Relaxed structures: Fm-3m Pt(111) on P4/mmm TiAlN2(110) [rock salt (100)]

15 cells of Pt(111) on 6 of TiAlN2(110), with [10-1] along [001]; the film is strained by +2.9% and +0.8% in the plane and −2.2% along its normal. The learned potential PET-MAD placed the film on the substrate, for up to three pairs of terminations. DFT then relaxed up to 6 Å on each side of the interface, with the rest of the substrate held and the rest of the film rigid, and the same atoms of each slab alone.

The interface (Al36N72Pt90Ti36), relaxed in r2SCAN+rVV10:
234
Lattice="0 8.4131 0 -12.4028 -4.2066 0 0 0 38.4" pbc="T T F"
N -10.337 -2.106 7.132
N -10.337 2.101 7.132
N -6.203 2.101 7.132
N -2.069 2.101 7.132
N -6.203 6.307 7.132
N -2.069 6.307 7.132
Ti -8.27 -2.103 7.346
Al -10.335 0.001 7.35
N -8.271 -0.001 7.327
Al -6.201 0.001 7.35
N -4.136 -0.001 7.327
Al -2.067 0.001 7.35
N -0.002 -0.001 7.327
Ti -8.27 2.103 7.346
Ti -4.135 2.103 7.346
Ti -0.001 2.103 7.346
Al -10.335 4.208 7.35
N -8.271 4.206 7.327
Al -6.201 4.208 7.35
N -4.136 4.206 7.327
Al -2.067 4.208 7.35
N -0.002 4.206 7.327
Ti -4.135 6.31 7.346
Ti -0.001 6.31 7.346
N -8.271 -2.105 9.311
Al -8.268 0 9.339
Al -4.134 0 9.339
Al 0 0 9.339
N -8.271 2.102 9.311
N -4.137 2.102 9.311
N -0.002 2.102 9.311
Al -8.268 4.207 9.339
Al -4.134 4.207 9.339
Al 0 4.207 9.339
N -4.137 6.308 9.311
N -0.002 6.308 9.311
Ti -10.338 -2.105 9.355
N -10.337 0 9.357
N -6.203 0 9.357
N -2.069 0 9.357
Ti -10.338 2.101 9.355
Ti -6.204 2.101 9.355
Ti -2.069 2.101 9.355
N -10.337 4.206 9.357
N -6.203 4.206 9.357
N -2.069 4.206 9.357
Ti -6.204 6.308 9.355
Ti -2.069 6.308 9.355
N -10.337 -2.104 11.399
Ti -8.27 -2.104 11.376
N -6.203 -2.104 11.399
Al -10.335 0.001 11.398
N -8.269 0.001 11.387
Al -6.201 0.001 11.398
N -4.135 0.001 11.387
Al -2.066 0.001 11.398
N -0.001 0.001 11.387
N -10.337 2.102 11.399
Ti -8.27 2.102 11.376
N -6.203 2.103 11.399
Ti -4.135 2.102 11.376
N -2.069 2.102 11.399
Ti -0.001 2.102 11.376
Al -10.335 4.207 11.398
N -8.269 4.207 11.387
Al -6.201 4.207 11.398
N -4.135 4.207 11.387
Al -2.066 4.207 11.398
N -0.001 4.207 11.387
Ti -4.135 6.309 11.376
N -2.069 6.309 11.399
Ti -0.001 6.309 11.376
N -10.331 -0.005 13.377
N -6.202 -0.001 13.388
N -2.065 -0.004 13.376
N -10.341 4.204 13.403
N -6.197 4.201 13.371
N -2.071 4.208 13.387
N -4.132 6.319 13.448
Ti -10.334 -2.109 13.489
N -8.261 -2.13 13.463
Al -12.393 0.004 13.474
Al -8.278 0.021 13.481
Al -4.12 -0.027 13.479
Al -0.025 -0.004 13.488
Ti -10.338 2.102 13.464
N -8.271 2.112 13.455
Ti -6.184 2.095 13.474
N -4.132 2.083 13.464
Ti -2.063 2.11 13.477
N -0.003 2.118 13.46
Al -8.249 4.179 13.475
Al -4.152 4.231 13.491
Ti -6.204 6.308 13.47
Ti -2.071 6.3 13.47
N -0.001 6.291 13.459
N -12.345 -0.006 15.386
N -8.294 0.008 15.364
N -4.073 -0.021 15.388
N -0.04 0.001 15.371
N -8.219 4.175 15.387
N -4.171 4.222 15.377
N -10.355 2.128 15.522
N -6.199 2.07 15.543
N -2.055 6.27 15.535
Ti -8.224 -2.222 15.609
N -10.318 -2.138 15.589
N -6.189 -2.037 15.555
Ti -4.08 1.979 15.646
N -2.079 2.191 15.583
Al -10.202 -0.042 15.747
Al -6.375 0.052 15.713
Ti -12.374 1.976 15.718
Ti -8.306 2.208 15.724
Ti -0.036 2.239 15.662
Al -10.513 4.228 15.677
Al -2.262 4.277 15.721
Al -1.949 -0.105 15.76
Al -6.064 4.111 15.777
Ti -4.205 6.428 15.784
N -8.102 -2.556 17.605
N -10.038 -0.207 17.634
N -1.78 -0.207 17.639
N -6.615 0.165 17.61
N -12.28 1.635 17.641
N -3.964 1.669 17.601
N -10.758 4.314 17.584
N -2.507 4.366 17.648
N -8.504 2.403 17.662
N -0.156 2.391 17.655
N -5.928 3.976 17.658
N -4.272 6.626 17.698
Ti -9.933 -2.219 18
Ti -2.152 2.574 18.108
Ti -5.748 1.96 18.22
Ti -10.446 2.557 18.228
Ti -6.357 -1.594 18.262
Al -0.128 0.545 18.255
Al -7.704 4.072 18.332
Ti -1.727 6.205 18.281
Al -11.79 -0.097 18.41
Al -8.386 0.536 18.441
Al -3.532 -0.057 18.451
Al -4.323 4.751 18.464
Pt -10.086 -2.272 20.412
Pt -5.034 0.432 20.442
Pt -7.593 -0.918 20.457
Pt -10.038 0.606 20.494
Pt -2.526 1.837 20.452
Pt -7.43 1.886 20.461
Pt -4.996 3.212 20.505
Pt -10.026 3.342 20.532
Pt -2.618 4.702 20.505
Pt -5.179 6.033 20.548
Pt -0.152 6.137 20.463
Pt -0.088 0.492 20.643
Pt -0.137 3.339 20.593
Pt -7.61 4.686 20.645
Pt -2.583 7.432 20.589
Pt -11.674 -2.298 22.849
Pt -4.255 -0.973 22.816
Pt -9.211 -0.909 22.785
Pt -11.657 0.496 22.821
Pt -6.707 0.455 22.785
Pt -1.769 0.457 22.843
Pt -4.222 1.822 22.801
Pt -9.151 1.901 22.802
Pt -1.785 3.25 22.827
Pt -11.665 3.259 22.84
Pt -6.689 3.261 22.821
Pt -9.248 4.71 22.847
Pt -4.243 4.651 22.824
Pt -1.742 6.042 22.846
Pt -6.756 6.088 22.847
Pt -5.869 -0.935 25.047
Pt -3.392 0.443 25.045
Pt -8.34 0.473 25.034
Pt -10.812 1.864 25.048
Pt -5.865 1.86 25.039
Pt -3.391 3.244 25.049
Pt -8.336 3.276 25.043
Pt -8.352 -2.322 25.055
Pt -10.818 -0.933 25.056
Pt -0.91 1.853 25.058
Pt -0.896 4.649 25.052
Pt -10.83 4.672 25.058
Pt -5.862 4.67 25.05
Pt -3.381 6.055 25.053
Pt -0.899 7.457 25.052
Pt -9.95 -2.341 27.239
Pt -7.469 -0.939 27.239
Pt -9.95 0.463 27.239
Pt -4.989 0.463 27.239
Pt -0.027 0.464 27.239
Pt -7.469 1.866 27.239
Pt -2.508 1.866 27.239
Pt -9.95 3.268 27.239
Pt -4.989 3.268 27.239
Pt -0.027 3.268 27.239
Pt -7.469 4.67 27.239
Pt -2.508 4.67 27.239
Pt -4.989 6.072 27.239
Pt -0.027 6.072 27.239
Pt -2.508 7.474 27.239
Pt -11.591 -2.339 29.435
Pt -9.111 -0.936 29.435
Pt -4.149 -0.936 29.435
Pt -11.591 0.466 29.435
Pt -6.63 0.466 29.435
Pt -1.669 0.466 29.435
Pt -9.111 1.868 29.435
Pt -4.149 1.868 29.435
Pt -11.591 3.27 29.435
Pt -6.63 3.27 29.435
Pt -1.669 3.27 29.435
Pt -9.111 4.672 29.435
Pt -4.149 4.672 29.435
Pt -6.63 6.074 29.435
Pt -1.669 6.074 29.435
Pt -8.272 -2.335 31.67
Pt -10.752 -0.932 31.67
Pt -5.791 -0.932 31.67
Pt -8.272 0.47 31.67
Pt -3.311 0.47 31.67
Pt -10.752 1.872 31.67
Pt -5.791 1.872 31.67
Pt -0.83 1.872 31.67
Pt -8.272 3.274 31.67
Pt -3.311 3.274 31.67
Pt -10.752 4.676 31.67
Pt -5.791 4.676 31.67
Pt -0.83 4.676 31.67
Pt -3.311 6.079 31.67
Pt -0.83 7.481 31.67

The strained slab of Fm-3m Pt(111) alone (Pt90), relaxed in r2SCAN+rVV10:
90
Lattice="0 8.4131 0 -12.4028 -4.2066 0 0 0 25.6" pbc="T T F"
Pt -9.929 -2.386 7.292
Pt -7.449 -0.984 7.292
Pt -9.929 0.419 7.292
Pt -4.968 0.418 7.292
Pt -0.006 0.419 7.292
Pt -7.449 1.821 7.292
Pt -2.487 1.821 7.292
Pt -9.929 3.223 7.292
Pt -4.968 3.223 7.292
Pt -0.006 3.223 7.292
Pt -7.449 4.625 7.292
Pt -2.486 4.625 7.292
Pt -4.968 6.027 7.292
Pt -0.006 6.027 7.292
Pt -2.487 7.429 7.292
Pt -11.561 -2.38 9.53
Pt -9.081 -0.977 9.53
Pt -4.119 -0.978 9.53
Pt -11.561 0.425 9.53
Pt -6.6 0.425 9.53
Pt -1.638 0.424 9.53
Pt -9.081 1.827 9.53
Pt -4.119 1.827 9.53
Pt -11.561 3.229 9.53
Pt -6.6 3.229 9.53
Pt -1.638 3.229 9.53
Pt -9.08 4.631 9.53
Pt -4.119 4.631 9.53
Pt -6.6 6.034 9.53
Pt -1.638 6.033 9.53
Pt -8.229 -2.371 11.712
Pt -10.71 -0.969 11.712
Pt -5.748 -0.968 11.712
Pt -8.229 0.434 11.712
Pt -3.268 0.434 11.712
Pt -10.71 1.836 11.712
Pt -5.748 1.836 11.712
Pt -0.788 1.836 11.712
Pt -8.229 3.238 11.712
Pt -3.268 3.238 11.712
Pt -10.71 4.64 11.712
Pt -5.748 4.64 11.712
Pt -0.788 4.64 11.712
Pt -3.268 6.042 11.712
Pt -0.788 7.444 11.712
Pt -12.335 -3.768 13.898
Pt -9.855 -2.366 13.898
Pt -12.335 -0.964 13.898
Pt -7.374 -0.964 13.898
Pt -9.855 0.439 13.898
Pt -4.894 0.439 13.898
Pt -12.335 1.841 13.898
Pt -7.374 1.841 13.898
Pt -2.413 1.841 13.898
Pt -9.855 3.243 13.898
Pt -4.894 3.243 13.898
Pt -7.374 4.645 13.898
Pt -2.413 4.645 13.898
Pt -4.894 6.047 13.898
Pt -2.413 7.45 13.898
Pt -11.496 -2.364 16.093
Pt -9.016 -0.961 16.093
Pt -4.054 -0.961 16.093
Pt -11.496 0.441 16.093
Pt -6.535 0.441 16.093
Pt -1.574 0.441 16.093
Pt -9.016 1.843 16.093
Pt -4.054 1.843 16.093
Pt -11.496 3.245 16.093
Pt -6.535 3.245 16.093
Pt -1.574 3.245 16.093
Pt -9.016 4.647 16.093
Pt -4.054 4.647 16.093
Pt -6.535 6.05 16.093
Pt -1.574 6.05 16.093
Pt -8.177 -2.36 18.329
Pt -10.657 -0.957 18.329
Pt -5.696 -0.957 18.329
Pt -8.177 0.445 18.329
Pt -3.216 0.445 18.329
Pt -10.657 1.847 18.329
Pt -5.696 1.847 18.329
Pt -0.735 1.847 18.329
Pt -8.177 3.249 18.329
Pt -3.216 3.249 18.329
Pt -10.657 4.652 18.329
Pt -5.696 4.652 18.329
Pt -0.735 4.652 18.329
Pt -3.216 6.054 18.329
Pt -0.735 7.456 18.329
